Relaxed structures from a DFT study of Zn at the (11-22)[1-100] symmetric tilt grain boundary in hcp Ru

They can include metastable forms and reference structures, such as a clean host or a free molecule. Learned potentials proposed many of the starting structures, and made any amorphous part.

A bicrystal and its third vector (Ru175Zn), relaxed in r2SCAN:
176
Lattice="9.3673 5.0477 0 0 10.0955 0 0.0001 -0.0001 25.3762" pbc="T T T"
Ru 0.764 2.329 0
Ru 1.58 4.854 0
Ru 6.264 4.853 0
Ru 0.764 7.377 0
Ru 5.447 7.376 0
Ru 1.581 9.901 0
Ru 6.264 9.9 0
Ru 5.449 12.424 0
Ru 3.112 3.065 1.248
Ru 8.6 5.587 1.249
Ru 3.11 8.112 1.249
Ru 7.795 8.111 1.249
Ru 3.917 10.634 1.249
Ru 8.6 10.635 1.249
Ru 7.794 13.159 1.249
Ru 3.916 5.589 1.251
Ru 1.582 1.25 2.324
Ru 0.763 3.774 2.324
Ru 5.446 3.772 2.324
Ru 1.581 6.297 2.322
Ru 6.265 6.297 2.322
Ru 0.762 8.821 2.324
Ru 5.446 8.821 2.324
Ru 6.265 11.346 2.324
Ru 3.12 4.496 3.506
Ru 7.803 4.497 3.507
Ru 3.908 7.02 3.506
Ru 8.593 7.02 3.506
Ru 3.12 9.544 3.506
Ru 7.802 9.543 3.506
Ru 3.909 12.067 3.505
Ru 8.591 12.068 3.505
Ru 1.563 2.691 4.62
Ru 0.782 5.216 4.621
Ru 5.465 5.216 4.622
Ru 1.563 7.742 4.622
Ru 6.246 7.741 4.624
Ru 0.782 10.264 4.622
Ru 5.466 10.261 4.625
Ru 6.246 12.787 4.621
Ru 3.906 3.428 5.787
Ru 3.122 5.956 5.782
Ru 7.805 5.955 5.785
Ru 3.907 8.479 5.78
Ru 8.59 8.479 5.785
Ru 3.124 11.003 5.785
Ru 7.805 11.001 5.784
Ru 8.592 13.524 5.785
Ru 0.779 1.616 6.905
Ru 1.565 4.142 6.903
Ru 6.247 4.14 6.909
Ru 0.78 6.666 6.903
Ru 5.463 6.659 6.908
Ru 1.565 9.191 6.903
Ru 6.247 9.187 6.905
Ru 5.465 11.716 6.902
Ru 3.124 2.358 8.065
Ru 3.905 4.877 8.064
Ru 8.588 4.876 8.067
Ru 3.125 7.401 8.067
Ru 7.809 7.403 8.07
Ru 3.904 9.932 8.084
Ru 8.592 9.924 8.067
Ru 7.807 12.451 8.065
Ru 0.779 3.077 9.182
Ru 5.463 3.074 9.193
Ru 1.566 5.596 9.18
Ru 6.252 5.597 9.183
Ru 0.779 8.112 9.182
Ru 5.46 8.117 9.184
Ru 1.569 10.649 9.182
Ru 6.248 10.648 9.18
Ru 3.924 11.354 10.347
Ru 3.103 3.815 10.361
Ru 3.923 6.304 10.376
Ru 8.624 6.326 10.37
Ru 3.108 8.835 10.361
Ru 7.791 8.847 10.365
Ru 8.597 11.373 10.377
Ru 7.793 13.9 10.366
Ru 0.772 4.509 11.438
Ru 5.462 4.517 11.432
Ru 1.575 7.033 11.435
Ru 6.263 7.031 11.434
Ru 0.774 9.548 11.438
Ru 5.453 9.546 11.441
Ru 6.281 12.069 11.433
Ru 1.545 1.973 11.45
Zn 3.937 2.657 12.688
Ru 7.802 5.241 12.688
Ru 3.107 5.257 12.688
Ru 3.914 7.762 12.689
Ru 8.598 7.772 12.689
Ru 3.107 10.256 12.688
Ru 7.794 10.286 12.688
Ru 8.619 12.814 12.688
Ru 1.545 1.973 13.926
Ru 0.772 4.509 13.939
Ru 5.462 4.517 13.945
Ru 1.575 7.033 13.942
Ru 6.263 7.031 13.943
Ru 0.774 9.547 13.939
Ru 5.453 9.546 13.936
Ru 6.281 12.069 13.944
Ru 3.103 3.815 15.015
Ru 3.923 6.304 15.001
Ru 8.624 6.326 15.007
Ru 3.108 8.834 15.016
Ru 7.791 8.847 15.012
Ru 3.924 11.354 15.03
Ru 8.597 11.372 15
Ru 7.793 13.9 15.011
Ru 0.779 3.077 16.195
Ru 5.463 3.074 16.184
Ru 1.566 5.596 16.197
Ru 6.252 5.596 16.194
Ru 0.779 8.112 16.195
Ru 5.461 8.117 16.193
Ru 1.569 10.649 16.195
Ru 6.248 10.648 16.197
Ru 3.124 2.358 17.312
Ru 3.905 4.877 17.312
Ru 8.588 4.875 17.31
Ru 3.125 7.401 17.309
Ru 7.809 7.403 17.307
Ru 3.904 9.932 17.293
Ru 8.592 9.924 17.31
Ru 7.807 12.451 17.312
Ru 0.779 1.616 18.472
Ru 1.565 4.142 18.474
Ru 6.247 4.14 18.468
Ru 0.78 6.666 18.474
Ru 5.463 6.659 18.469
Ru 1.565 9.191 18.473
Ru 6.247 9.187 18.472
Ru 5.465 11.715 18.475
Ru 3.906 3.427 19.589
Ru 3.122 5.956 19.594
Ru 7.805 5.955 19.592
Ru 3.907 8.479 19.596
Ru 8.59 8.479 19.592
Ru 3.124 11.003 19.592
Ru 7.805 11.001 19.593
Ru 8.592 13.524 19.592
Ru 1.563 2.691 20.757
Ru 0.782 5.216 20.756
Ru 5.465 5.216 20.755
Ru 1.563 7.741 20.754
Ru 6.246 7.741 20.753
Ru 0.782 10.263 20.755
Ru 5.466 10.261 20.752
Ru 6.246 12.787 20.756
Ru 3.12 4.496 21.871
Ru 7.803 4.497 21.87
Ru 3.908 7.019 21.871
Ru 8.593 7.019 21.87
Ru 3.12 9.544 21.87
Ru 7.802 9.543 21.871
Ru 3.909 12.067 21.872
Ru 8.591 12.067 21.872
Ru 1.582 1.25 23.052
Ru 0.763 3.774 23.053
Ru 5.446 3.772 23.053
Ru 1.581 6.297 23.055
Ru 6.265 6.297 23.055
Ru 0.762 8.82 23.053
Ru 5.446 8.821 23.052
Ru 6.265 11.346 23.052
Ru 3.112 3.064 24.129
Ru 3.916 5.589 24.126
Ru 8.6 5.587 24.128
Ru 3.11 8.112 24.128
Ru 7.795 8.111 24.128
Ru 3.917 10.634 24.127
Ru 8.6 10.634 24.127
Ru 7.794 13.159 24.128

A bicrystal and its third vector (Ru43Zn), relaxed in r2SCAN:
44
Lattice="4.6836 0 0 0 5.0477 -0.0002 -0.0003 -0.0008 25.3674" pbc="T T T"
Ru 0.764 2.333 0
Ru 1.578 4.857 0
Ru 3.109 3.067 1.248
Ru 3.915 0.543 1.251
Ru 1.58 1.254 2.323
Ru 0.761 3.775 2.325
Ru 3.908 1.973 3.506
Ru 3.119 4.499 3.506
Ru 0.781 0.169 4.625
Ru 1.562 2.696 4.623
Ru 3.121 0.913 5.781
Ru 3.905 3.433 5.783
Ru 0.778 1.619 6.906
Ru 1.562 4.148 6.908
Ru 3.123 2.36 8.062
Ru 3.905 4.883 8.074
Ru 1.569 0.557 9.179
Ru 0.78 3.069 9.194
Ru 3.92 1.256 10.362
Ru 3.106 3.815 10.353
Ru 0.778 4.512 11.416
Ru 1.574 1.972 11.453
Ru 3.112 0.142 12.684
Zn 3.934 2.648 12.684
Ru 1.573 1.971 13.915
Ru 0.778 4.51 13.952
Ru 3.92 1.254 15.006
Ru 3.106 3.813 15.015
Ru 1.568 0.555 16.189
Ru 0.78 3.066 16.174
Ru 3.122 2.358 17.306
Ru 3.905 4.881 17.294
Ru 0.778 1.617 18.462
Ru 1.562 4.145 18.46
Ru 3.12 0.911 19.587
Ru 3.904 3.431 19.585
Ru 0.78 0.167 20.743
Ru 1.561 2.694 20.745
Ru 3.907 1.971 21.862
Ru 3.118 4.497 21.862
Ru 1.579 1.251 23.045
Ru 0.761 3.773 23.043
Ru 3.914 0.54 24.117
Ru 3.108 3.065 24.12
